Relaxed point defects in FeSi (Pm-3m)

Each is one defect in a periodic cell, named by the atoms that it adds and removes. Nearby atoms may have rearranged, and its site needn't be the most stable one. Unless it was free, the lattice is the bulk crystal's, which may come from another functional.

Ge in place of one Si atom (Fe32GeSi31), relaxed in r2SCAN:
64
Lattice="5.4538 -5.4538 -5.4538 5.4538 5.4538 -5.4538 5.4538 5.4538 5.4538" pbc="T T T"
Si 6.817 1.363 -6.817
Si 9.543 1.363 -6.816
Fe 5.453 0.004 -5.454
Fe 8.181 0.004 -5.454
Fe 5.453 2.723 -5.454
Fe 8.181 2.723 -5.454
Fe 10.907 2.727 -5.45
Si 6.817 -1.34 -4.09
Si 4.09 1.363 -4.09
Si 6.817 1.363 -4.09
Si 9.544 1.363 -4.09
Si 6.817 4.067 -4.09
Si 9.545 4.089 -4.09
Si 12.271 4.09 -4.09
Fe 5.44 -2.713 -2.713
Fe 5.453 0.004 -2.726
Fe 8.181 0.004 -2.726
Fe 5.453 2.723 -2.726
Fe 8.181 2.723 -2.726
Fe 10.907 2.727 -2.731
Fe 5.44 5.44 -2.713
Fe 8.194 5.44 -2.713
Fe 10.911 5.453 -2.726
Fe 13.631 5.453 -2.726
Si 4.09 -1.363 -1.363
Si 6.817 -1.362 -1.362
Si 4.092 1.363 -1.365
Si 6.817 1.363 -1.363
Si 9.543 1.363 -1.365
Si 4.09 4.09 -1.363
Si 6.817 4.089 -1.362
Si 9.544 4.09 -1.363
Si 12.271 4.092 -1.365
Si 9.545 6.817 -1.362
Si 6.817 6.817 -1.34
Fe 2.74 -0.013 -0.013
Fe 5.457 0 0
Fe 8.177 0 0
Fe 2.74 2.74 -0.013
Fe 5.457 2.727 0
Fe 8.177 2.727 0
Fe 10.894 2.74 -0.013
Fe 5.453 5.453 0.004
Fe 8.181 5.453 0.004
Fe 8.181 8.181 0.004
Ge 1.363 1.363 1.363
Si 4.113 1.363 1.363
Si 6.817 1.363 1.363
Si 9.521 1.363 1.363
Si 4.092 4.092 1.363
Si 6.817 4.09 1.363
Si 9.543 4.092 1.363
Si 6.817 6.817 1.363
Si 9.543 9.543 1.363
Fe 2.74 2.74 2.74
Fe 5.457 2.727 2.727
Fe 8.177 2.727 2.727
Fe 5.453 5.453 2.723
Fe 8.181 5.453 2.723
Fe 8.181 8.181 2.723
Si 4.09 4.09 4.09
Si 6.817 4.089 4.089
Si 6.817 6.817 4.067
Fe 5.44 5.44 5.44
